Relaxed structures: P-31m CdAs2O6(10-10) on Fd-3m Ge(111)

3 cells of CdAs2O6(10-10) on 5 of Ge(111), with [1-21-3] along [1-21]; the film is strained by +0.8% and −3.0% in the plane and +0.9% along its normal. The learned potential PET-MAD placed the film on the substrate, for up to three pairs of terminations. DFT then relaxed up to 6 Å on each side of the interface, with the rest of the substrate held and the rest of the film rigid, and the same atoms of each slab alone.

The interface (30 As, 15 Cd, 70 Ge, 5 H and 90 O atoms), relaxed in r2SCAN+rVV10:
210
Lattice="0 6.9296 0 -10.002 -3.4648 0 0 0 57.6" pbc="T T F"
H -7.991 -2.309 6.529
H -9.992 1.156 6.529
H -5.991 1.156 6.529
H -1.99 1.156 6.529
H -3.99 4.621 6.529
Ge -7.993 -2.308 8.071
Ge -9.993 1.157 8.071
Ge -5.992 1.157 8.071
Ge -1.992 1.157 8.071
Ge -3.992 4.622 8.071
Ge -9.994 -1.153 8.85
Ge -5.993 -1.153 8.85
Ge -7.994 2.312 8.85
Ge -3.993 2.312 8.85
Ge -1.992 5.776 8.85
Ge -9.995 -1.154 11.295
Ge -5.994 -1.154 11.295
Ge -7.994 2.31 11.295
Ge -3.993 2.311 11.295
Ge -1.993 5.775 11.295
Ge -7.995 0 12.117
Ge -3.994 0 12.117
Ge -9.995 3.465 12.117
Ge -5.994 3.465 12.117
Ge -1.993 3.465 12.117
Ge -8.002 0 14.566
Ge -4.001 0 14.566
Ge 0 0 14.566
Ge -6.001 3.465 14.566
Ge -2 3.465 14.566
Ge -8.002 -2.31 15.383
Ge -6.001 1.155 15.383
Ge -2 1.155 15.383
Ge -4.001 4.62 15.383
Ge 0 4.62 15.383
Ge -8.002 -2.31 17.833
Ge -6.001 1.155 17.833
Ge -2 1.155 17.833
Ge -4.001 4.62 17.833
Ge 0 4.62 17.833
Ge -6.001 -1.155 18.65
Ge -8.002 2.31 18.65
Ge -4.001 2.31 18.65
Ge 0 2.31 18.65
Ge -2 5.775 18.65
Ge -6.001 -1.155 21.1
Ge -8.002 2.31 21.1
Ge -4.001 2.31 21.1
Ge 0 2.31 21.1
Ge -2 5.775 21.1
Ge -8.002 0 21.916
Ge -4.001 0 21.916
Ge 0 0 21.916
Ge -6.001 3.465 21.916
Ge -2 3.465 21.916
Ge -0.02 0.006 24.339
Ge -7.995 0.009 24.359
Ge -4.03 -0.037 24.406
Ge -5.94 3.42 24.366
Ge -2.026 3.468 24.379
Ge -7.963 -2.344 25.022
Ge -0.009 4.639 25.139
Ge -2.022 1.152 25.169
Ge -6.02 1.136 25.273
Ge -3.991 4.601 25.326
Ge -7.91 -2.35 27.412
Ge -2.024 1.143 27.616
Ge -0.023 4.619 27.587
Ge -6.045 1.135 27.763
Ge -4.019 4.573 27.849
Ge -9.902 -1.204 28.066
Ge -8.112 2.374 28.4
Ge -1.945 5.788 28.451
Ge -6.089 -1.209 28.563
Ge -3.995 2.198 28.623
O -9.287 -1.192 29.853
O -6.365 -1.569 30.26
O -4.058 1.707 30.332
O -8.335 2.719 30.279
O -1.783 6.176 30.305
O -1.833 3.248 30.512
As -6.6 2.839 30.837
As -3.506 -0.505 30.863
As -0.373 2.741 31.041
Cd -0.055 6.11 32.059
Cd -6.704 -0.757 32.217
O -9.662 0.357 32.211
O -6.883 1.513 32.155
O -0.348 1.468 32.238
Cd -3.436 2.763 32.182
O -3.633 5.036 32.193
O -3.05 0.42 32.333
O -6.497 3.843 32.331
As -3.346 -0.832 33.643
As -6.711 2.59 33.649
O -8.256 -1.229 33.825
O -5.131 -0.466 33.825
O -4.927 2.264 33.844
As -0.014 2.615 33.751
O -8.493 2.967 33.808
O -1.788 2.998 33.823
O -1.57 5.723 33.829
O -6.815 1.217 34.845
O -9.918 0.524 34.904
O -3.259 0.499 34.906
O -0.135 1.234 34.891
O -6.606 3.939 34.897
O -3.47 4.725 34.858
As -8.355 -2.614 35.091
As -5.027 0.88 35.083
As -1.708 4.363 35.085
O -8.08 -1.439 36.483
O -5.33 -0.273 36.48
Cd -8.373 0.877 36.479
Cd -1.705 0.877 36.479
O -4.746 2.026 36.483
O -8.665 3.192 36.48
O -1.996 3.192 36.48
Cd -5.039 4.342 36.479
O -1.412 5.491 36.483
As -8.376 -2.588 37.881
As -5.042 0.877 37.881
As -1.708 4.342 37.881
O -9.936 0.516 38.083
O -3.268 0.516 38.083
O -6.814 1.247 38.079
O -0.146 1.247 38.079
O -6.602 3.981 38.083
O -3.48 4.712 38.079
O -8.267 -1.216 39.107
O -5.146 -0.479 39.115
O -4.933 2.248 39.107
O -8.48 2.986 39.115
O -1.812 2.986 39.115
O -1.599 5.713 39.107
As -3.375 -0.855 39.315
As -6.709 2.61 39.315
As -0.041 2.61 39.315
Cd -6.706 -0.855 40.714
O -9.747 0.293 40.718
O -3.079 0.293 40.718
O -6.997 1.459 40.715
O -0.33 1.459 40.715
Cd -3.372 2.61 40.714
O -6.413 3.758 40.718
O -3.663 4.924 40.715
Cd -0.038 6.074 40.714
As -3.375 -0.855 42.116
As -6.709 2.61 42.116
As -0.041 2.61 42.116
O -8.269 -1.217 42.319
O -5.147 -0.486 42.315
O -4.935 2.248 42.319
O -8.481 2.979 42.315
O -1.813 2.979 42.315
O -1.601 5.713 42.319
O -9.934 0.516 43.343
O -3.266 0.516 43.343
O -6.6 3.981 43.343
O -6.813 1.253 43.35
O -0.145 1.253 43.35
O -3.479 4.718 43.35
As -8.376 -2.587 43.55
As -5.042 0.877 43.55
As -1.708 4.342 43.55
Cd -8.373 0.877 44.949
Cd -1.705 0.877 44.949
Cd -5.039 4.342 44.949
O -8.08 -1.439 44.953
O -5.33 -0.273 44.951
O -4.746 2.026 44.953
O -8.665 3.192 44.951
O -1.996 3.192 44.951
O -1.412 5.491 44.953
As -8.372 -2.589 46.357
As -5.038 0.876 46.357
As -1.704 4.341 46.357
O -9.935 0.506 46.518
O -3.267 0.506 46.518
O -6.809 1.25 46.515
O -0.141 1.25 46.515
O -6.601 3.971 46.518
O -3.475 4.715 46.515
O -8.259 -1.213 47.593
O -5.151 -0.501 47.593
O -4.925 2.252 47.593
O -8.485 2.964 47.593
O -1.817 2.964 47.593
O -1.591 5.717 47.593
As -3.37 -0.857 47.718
As -6.704 2.608 47.718
As -0.036 2.608 47.718
O -9.82 0.344 49.126
O -3.152 0.344 49.126
O -6.926 1.406 49.126
O -0.258 1.406 49.126
O -6.486 3.809 49.126
O -3.592 4.871 49.126
Cd -6.698 -0.857 49.48
Cd -3.364 2.608 49.48
Cd -0.03 6.073 49.48
As -3.369 -0.859 50.442
As -6.702 2.606 50.442
As -0.035 2.606 50.442
O -8.517 -1.003 51.064
O -4.883 -0.72 51.077
O -5.183 2.462 51.064
O -8.217 2.745 51.077
O -1.549 2.745 51.077
O -1.849 5.927 51.064

The strained slab of P-31m CdAs2O6(10-10) alone (30 As, 15 Cd and 90 O atoms), relaxed in r2SCAN+rVV10:
135
Lattice="0 6.9296 0 -10.002 -3.4648 0 0 0 34.56" pbc="T T F"
O -8.523 -1.009 6.929
O -4.89 -0.723 6.925
O -5.186 2.452 6.927
O -8.221 2.74 6.925
O -1.556 2.744 6.925
O -1.855 5.918 6.932
As -3.373 -0.867 7.553
As -6.704 2.597 7.551
As -0.038 2.6 7.551
Cd -6.706 -0.868 8.521
Cd -3.371 2.598 8.521
Cd -0.036 6.065 8.522
O -9.819 0.335 8.864
O -3.149 0.334 8.864
O -6.927 1.396 8.861
O -0.26 1.4 8.862
O -6.484 3.798 8.863
O -3.593 4.861 8.865
As -3.372 -0.867 10.277
As -6.706 2.596 10.276
As -0.038 2.598 10.278
O -8.262 -1.217 10.405
O -5.15 -0.514 10.4
O -4.929 2.244 10.403
O -8.482 2.95 10.404
O -1.814 2.953 10.4
O -1.594 5.709 10.402
O -9.938 0.498 11.47
O -3.268 0.497 11.473
O -6.808 1.234 11.473
O -0.143 1.234 11.473
O -6.606 3.957 11.474
O -3.476 4.698 11.471
As -8.374 -2.599 11.64
As -5.038 0.865 11.64
As -1.706 4.33 11.64
O -8.081 -1.452 13.047
O -5.332 -0.286 13.044
Cd -8.374 0.864 13.042
Cd -1.706 0.864 13.042
O -4.747 2.013 13.047
O -8.666 3.179 13.044
O -1.998 3.179 13.044
Cd -5.04 4.329 13.042
O -1.413 5.478 13.047
As -8.377 -2.6 14.444
As -5.043 0.864 14.444
As -1.709 4.329 14.444
O -9.937 0.503 14.647
O -3.269 0.503 14.647
O -6.815 1.234 14.643
O -0.147 1.234 14.643
O -6.603 3.968 14.647
O -3.481 4.699 14.643
O -8.268 -1.229 15.671
O -5.147 -0.492 15.679
O -4.934 2.236 15.671
O -8.482 2.973 15.679
O -1.813 2.973 15.679
O -1.6 5.7 15.671
As -3.376 -0.868 15.879
As -6.71 2.597 15.879
As -0.042 2.597 15.879
Cd -6.707 -0.868 17.278
O -9.748 0.281 17.282
O -3.08 0.281 17.282
O -6.999 1.447 17.279
O -0.331 1.447 17.279
Cd -3.373 2.597 17.278
O -6.414 3.745 17.282
O -3.665 4.911 17.279
Cd -0.039 6.062 17.278
As -3.376 -0.868 18.679
As -6.71 2.597 18.679
As -0.042 2.597 18.679
O -8.27 -1.229 18.882
O -5.148 -0.498 18.878
O -4.936 2.235 18.882
O -8.482 2.966 18.878
O -1.814 2.966 18.878
O -1.602 5.7 18.882
O -9.935 0.503 19.906
O -3.267 0.503 19.906
O -6.814 1.24 19.914
O -0.146 1.24 19.914
O -6.601 3.968 19.906
O -3.48 4.705 19.914
As -8.377 -2.6 20.114
As -5.043 0.865 20.114
As -1.709 4.33 20.114
O -8.081 -1.452 21.517
O -5.332 -0.286 21.514
Cd -8.374 0.864 21.513
Cd -1.706 0.864 21.513
O -4.747 2.013 21.517
O -8.666 3.179 21.514
O -1.998 3.179 21.514
Cd -5.04 4.329 21.513
O -1.413 5.478 21.517
As -8.373 -2.601 22.921
As -5.039 0.863 22.921
As -1.705 4.328 22.921
O -9.936 0.493 23.082
O -3.268 0.493 23.082
O -6.81 1.237 23.079
O -0.142 1.237 23.079
O -6.602 3.958 23.082
O -3.476 4.702 23.079
O -8.26 -1.225 24.157
O -5.152 -0.514 24.156
O -4.926 2.239 24.157
O -8.486 2.951 24.156
O -1.818 2.951 24.156
O -1.592 5.704 24.157
As -3.371 -0.869 24.282
As -6.705 2.595 24.282
As -0.037 2.595 24.282
O -9.821 0.331 25.69
O -3.153 0.331 25.69
O -6.927 1.393 25.689
O -0.26 1.393 25.689
O -6.487 3.796 25.69
O -3.594 4.858 25.689
Cd -6.699 -0.87 26.044
Cd -3.365 2.595 26.044
Cd -0.031 6.06 26.044
As -3.37 -0.872 27.006
As -6.704 2.593 27.006
As -0.036 2.593 27.006
O -8.518 -1.015 27.628
O -4.884 -0.733 27.64
O -5.184 2.449 27.628
O -8.218 2.732 27.64
O -1.55 2.732 27.64
O -1.85 5.914 27.628
